Relaxed structures from a DFT study of Si(CH3)(OH) adsorbed on Mo(110)

They can include metastable forms and reference structures, such as a clean host or a free molecule. Learned potentials proposed many of the starting structures, and made any amorphous part.

A slab (CH4Mo64OSi), relaxed in rev-vdW-DF2 with the first 32 atoms held:
71
Lattice="10.9074 0 0 -3.6358 10.2836 0 0 0 25" pbc="T T F"
Mo 0 0 6
Mo 2.727 0 6
Mo 5.454 0 6
Mo 8.181 0 6
Mo -0.909 2.571 6
Mo 1.818 2.571 6
Mo 4.545 2.571 6
Mo 7.272 2.571 6
Mo -1.818 5.142 6
Mo 0.909 5.142 6
Mo 3.636 5.142 6
Mo 6.363 5.142 6
Mo -2.727 7.713 6
Mo 0 7.713 6
Mo 2.727 7.713 6
Mo 5.454 7.713 6
Mo 0.909 1.285 8.226
Mo 3.636 1.285 8.226
Mo 6.363 1.285 8.226
Mo 9.089 1.285 8.226
Mo 0 3.856 8.226
Mo 2.727 3.856 8.226
Mo 5.454 3.856 8.226
Mo 8.181 3.856 8.226
Mo -0.909 6.427 8.226
Mo 1.818 6.427 8.226
Mo 4.545 6.427 8.226
Mo 7.272 6.427 8.226
Mo -1.818 8.998 8.226
Mo 0.909 8.998 8.226
Mo 3.636 8.998 8.226
Mo 6.363 8.998 8.226
Mo 0.021 7.749 10.417
Mo 2.722 0.006 10.462
Mo 5.462 0.009 10.462
Mo 1.808 2.578 10.464
Mo 4.539 2.571 10.465
Mo 7.266 2.556 10.451
Mo 9.993 2.567 10.461
Mo 3.628 5.144 10.453
Mo 6.374 5.144 10.482
Mo 9.08 5.131 10.47
Mo 0.914 5.153 10.458
Mo -2.722 7.716 10.463
Mo 2.735 7.712 10.462
Mo 5.466 7.702 10.467
Mo 4.547 10.277 10.466
Mo 7.271 10.279 10.46
Mo 0.897 1.274 12.605
Mo 3.64 1.276 12.601
Mo 6.359 1.283 12.614
Mo 9.081 1.294 12.6
Mo 5.409 3.825 12.56
Mo 2.685 3.859 12.61
Mo 1.842 6.408 12.614
Mo 4.531 6.407 12.614
Mo -0.871 6.526 12.559
Mo -1.831 9.018 12.624
Mo 0.912 9.009 12.582
Mo 3.63 8.998 12.598
Mo 6.386 8.951 12.605
Mo -0.018 3.819 12.664
Mo 8.205 3.82 12.653
Mo 7.211 6.422 12.695
O 7.834 5.103 14.504
Si -1.232 5.166 14.57
H 7.237 4.748 15.194
C -0.923 4.995 16.417
H 0.16 5.002 16.605
H -1.331 4.046 16.797
H -1.379 5.832 16.967

A slab (CH4Mo64OSi), relaxed in rev-vdW-DF2 with the first 32 atoms held:
71
Lattice="10.9074 0 0 -3.6358 10.2836 0 0 0 25" pbc="T T F"
Mo 0 0 6
Mo 2.727 0 6
Mo 5.454 0 6
Mo 8.181 0 6
Mo -0.909 2.571 6
Mo 1.818 2.571 6
Mo 4.545 2.571 6
Mo 7.272 2.571 6
Mo -1.818 5.142 6
Mo 0.909 5.142 6
Mo 3.636 5.142 6
Mo 6.363 5.142 6
Mo -2.727 7.713 6
Mo 0 7.713 6
Mo 2.727 7.713 6
Mo 5.454 7.713 6
Mo 0.909 1.285 8.226
Mo 3.636 1.285 8.226
Mo 6.363 1.285 8.226
Mo 9.089 1.285 8.226
Mo 0 3.856 8.226
Mo 2.727 3.856 8.226
Mo 5.454 3.856 8.226
Mo 8.181 3.856 8.226
Mo -0.909 6.427 8.226
Mo 1.818 6.427 8.226
Mo 4.545 6.427 8.226
Mo 7.272 6.427 8.226
Mo -1.818 8.998 8.226
Mo 0.909 8.998 8.226
Mo 3.636 8.998 8.226
Mo 6.363 8.998 8.226
Mo 4.524 2.535 10.417
Mo -0.002 0.006 10.466
Mo 8.181 0.005 10.46
Mo 1.81 2.572 10.462
Mo 7.267 2.568 10.463
Mo 9.986 2.582 10.467
Mo 0.917 5.14 10.453
Mo 3.63 5.131 10.458
Mo 9.079 5.14 10.482
Mo 6.372 5.152 10.47
Mo -2.721 7.728 10.451
Mo 0.006 7.713 10.465
Mo 2.737 7.706 10.463
Mo 5.459 7.717 10.461
Mo -0.917 10.275 10.462
Mo 1.823 10.278 10.462
Mo 0.915 1.286 12.598
Mo 3.633 1.274 12.582
Mo 6.376 1.266 12.624
Mo 9.067 1.333 12.605
Mo 5.416 3.758 12.561
Mo 0.014 3.877 12.614
Mo 2.703 3.876 12.614
Mo 1.86 6.425 12.61
Mo -0.864 6.459 12.56
Mo -1.814 9.001 12.614
Mo 0.904 9.008 12.601
Mo 3.648 9.01 12.604
Mo 6.372 8.99 12.6
Mo 8.242 3.862 12.695
Mo 4.563 6.466 12.663
Mo 7.248 6.463 12.653
O 7.619 5.179 14.503
Si 5.777 5.121 14.57
H 8.218 5.535 15.19
C 5.47 5.308 16.416
H 4.388 5.342 16.602
H 5.915 6.242 16.794
H 5.894 4.456 16.969

A slab (CH4Mo64OSi), relaxed in rev-vdW-DF2 with the first 32 atoms held:
71
Lattice="10.9074 0 0 -3.6358 10.2836 0 0 0 25" pbc="T T F"
Mo 0 0 6
Mo 2.727 0 6
Mo 5.454 0 6
Mo 8.181 0 6
Mo -0.909 2.571 6
Mo 1.818 2.571 6
Mo 4.545 2.571 6
Mo 7.272 2.571 6
Mo -1.818 5.142 6
Mo 0.909 5.142 6
Mo 3.636 5.142 6
Mo 6.363 5.142 6
Mo -2.727 7.713 6
Mo 0 7.713 6
Mo 2.727 7.713 6
Mo 5.454 7.713 6
Mo 0.909 1.285 8.226
Mo 3.636 1.285 8.226
Mo 6.363 1.285 8.226
Mo 9.089 1.285 8.226
Mo 0 3.856 8.226
Mo 2.727 3.856 8.226
Mo 5.454 3.856 8.226
Mo 8.181 3.856 8.226
Mo -0.909 6.427 8.226
Mo 1.818 6.427 8.226
Mo 4.545 6.427 8.226
Mo 7.272 6.427 8.226
Mo -1.818 8.998 8.226
Mo 0.909 8.998 8.226
Mo 3.636 8.998 8.226
Mo 6.363 8.998 8.226
Mo 8.199 0.024 10.427
Mo 5.459 0.007 10.465
Mo -0.903 2.582 10.465
Mo 1.821 2.566 10.465
Mo 4.546 2.572 10.454
Mo 7.268 2.575 10.461
Mo 0.905 5.139 10.467
Mo 3.633 5.145 10.467
Mo 6.355 5.146 10.466
Mo 9.082 5.143 10.464
Mo -2.727 7.714 10.456
Mo 0.003 7.71 10.465
Mo 2.72 7.709 10.457
Mo 5.452 7.713 10.47
Mo -3.631 10.28 10.462
Mo -0.9 10.278 10.466
Mo 0.903 1.286 12.6
Mo 3.641 1.276 12.607
Mo 6.343 1.291 12.596
Mo 9.079 1.275 12.589
Mo -0.011 3.836 12.594
Mo 2.745 3.816 12.578
Mo 5.449 3.868 12.606
Mo 8.177 3.85 12.602
Mo -0.948 6.432 12.594
Mo 4.562 6.448 12.631
Mo 7.27 6.432 12.607
Mo -1.809 8.994 12.608
Mo 0.905 9.002 12.649
Mo 3.667 8.997 12.611
Mo 6.38 8.989 12.609
Mo 1.778 6.398 12.659
Si 2.567 8.008 14.609
H 1.756 5.447 14.654
C 2.139 6.279 15.31
H 3.037 5.866 15.796
H 2.767 9.773 15.974
H 1.345 6.447 16.053
O 2.561 8.826 16.065

A slab (CH4Mo64OSi), relaxed in rev-vdW-DF2 with the first 32 atoms held:
71
Lattice="10.9074 0 0 -3.6358 10.2836 0 0 0 25" pbc="T T F"
Mo 0 0 6
Mo 2.727 0 6
Mo 5.454 0 6
Mo 8.181 0 6
Mo -0.909 2.571 6
Mo 1.818 2.571 6
Mo 4.545 2.571 6
Mo 7.272 2.571 6
Mo -1.818 5.142 6
Mo 0.909 5.142 6
Mo 3.636 5.142 6
Mo 6.363 5.142 6
Mo -2.727 7.713 6
Mo 0 7.713 6
Mo 2.727 7.713 6
Mo 5.454 7.713 6
Mo 0.909 1.285 8.226
Mo 3.636 1.285 8.226
Mo 6.363 1.285 8.226
Mo 9.089 1.285 8.226
Mo 0 3.856 8.226
Mo 2.727 3.856 8.226
Mo 5.454 3.856 8.226
Mo 8.181 3.856 8.226
Mo -0.909 6.427 8.226
Mo 1.818 6.427 8.226
Mo 4.545 6.427 8.226
Mo 7.272 6.427 8.226
Mo -1.818 8.998 8.226
Mo 0.909 8.998 8.226
Mo 3.636 8.998 8.226
Mo 6.363 8.998 8.226
Mo 5.472 0.021 10.428
Mo 9.076 5.114 10.422
Mo 8.186 0 10.459
Mo -0.907 2.567 10.458
Mo 1.818 2.572 10.46
Mo 4.544 2.574 10.463
Mo 7.273 2.57 10.458
Mo 0.907 5.144 10.465
Mo 3.629 5.148 10.469
Mo 6.361 5.145 10.465
Mo -2.722 7.708 10.475
Mo -0.012 7.722 10.466
Mo 2.723 7.714 10.467
Mo 5.454 7.713 10.46
Mo -3.623 10.275 10.468
Mo -0.904 10.282 10.475
Mo 0.912 1.307 12.595
Mo 3.635 1.294 12.609
Mo 6.351 1.272 12.591
Mo 9.085 1.29 12.596
Mo 5.464 3.846 12.602
Mo 0.017 3.854 12.611
Mo 2.726 3.863 12.602
Mo 8.191 3.867 12.585
Mo -0.927 6.377 12.595
Mo 1.818 6.435 12.641
Mo 4.541 6.429 12.602
Mo 7.262 6.426 12.607
Mo 0.956 9.035 12.597
Mo 3.648 8.984 12.611
Mo 6.35 8.995 12.596
Mo -1.865 9.038 12.719
Si -0.187 7.795 14.537
O -1.615 8.815 14.939
H -1.405 9.679 15.347
H 1.373 6.739 16.156
C 0.492 7.389 16.247
H -0.277 6.872 16.842
H 0.789 8.31 16.774

A slab (CH4Mo64OSi), relaxed in rev-vdW-DF2 with the first 32 atoms held:
71
Lattice="10.9074 0 0 -3.6358 10.2836 0 0 0 25" pbc="T T F"
Mo 0 0 6
Mo 2.727 0 6
Mo 5.454 0 6
Mo 8.181 0 6
Mo -0.909 2.571 6
Mo 1.818 2.571 6
Mo 4.545 2.571 6
Mo 7.272 2.571 6
Mo -1.818 5.142 6
Mo 0.909 5.142 6
Mo 3.636 5.142 6
Mo 6.363 5.142 6
Mo -2.727 7.713 6
Mo 0 7.713 6
Mo 2.727 7.713 6
Mo 5.454 7.713 6
Mo 0.909 1.285 8.226
Mo 3.636 1.285 8.226
Mo 6.363 1.285 8.226
Mo 9.089 1.285 8.226
Mo 0 3.856 8.226
Mo 2.727 3.856 8.226
Mo 5.454 3.856 8.226
Mo 8.181 3.856 8.226
Mo -0.909 6.427 8.226
Mo 1.818 6.427 8.226
Mo 4.545 6.427 8.226
Mo 7.272 6.427 8.226
Mo -1.818 8.998 8.226
Mo 0.909 8.998 8.226
Mo 3.636 8.998 8.226
Mo 6.363 8.998 8.226
Mo 1.802 10.256 10.425
Mo 2.721 0.003 10.465
Mo 10.903 0.007 10.463
Mo 1.819 2.569 10.457
Mo 4.539 2.557 10.462
Mo 7.272 2.586 10.46
Mo 9.987 2.578 10.474
Mo 0.914 5.142 10.463
Mo 3.644 5.135 10.465
Mo 6.369 5.142 10.461
Mo -1.815 5.151 10.456
Mo -2.728 7.72 10.464
Mo -0.006 7.705 10.465
Mo 2.732 7.707 10.462
Mo 5.453 7.713 10.456
Mo 4.54 10.282 10.466
Mo 6.38 1.24 12.617
Mo 9.089 1.248 12.609
Mo 0.9 1.291 12.616
Mo 3.625 1.305 12.605
Mo 0.031 3.861 12.577
Mo 2.741 3.855 12.605
Mo -0.889 6.439 12.601
Mo 1.815 6.432 12.601
Mo 4.55 6.422 12.608
Mo 7.268 6.442 12.592
Mo -1.818 9.005 12.598
Mo 0.915 9.009 12.587
Mo 3.648 8.98 12.612
Mo 6.357 8.996 12.606
Mo 5.462 3.869 12.652
Mo 8.177 3.909 12.68
Si 6.739 2.631 14.634
O 8.295 3.462 14.878
H 9.078 2.93 15.123
H 5.026 2.184 16.372
C 6.032 2.626 16.378
H 5.974 3.655 16.765
H 6.675 2.036 17.05
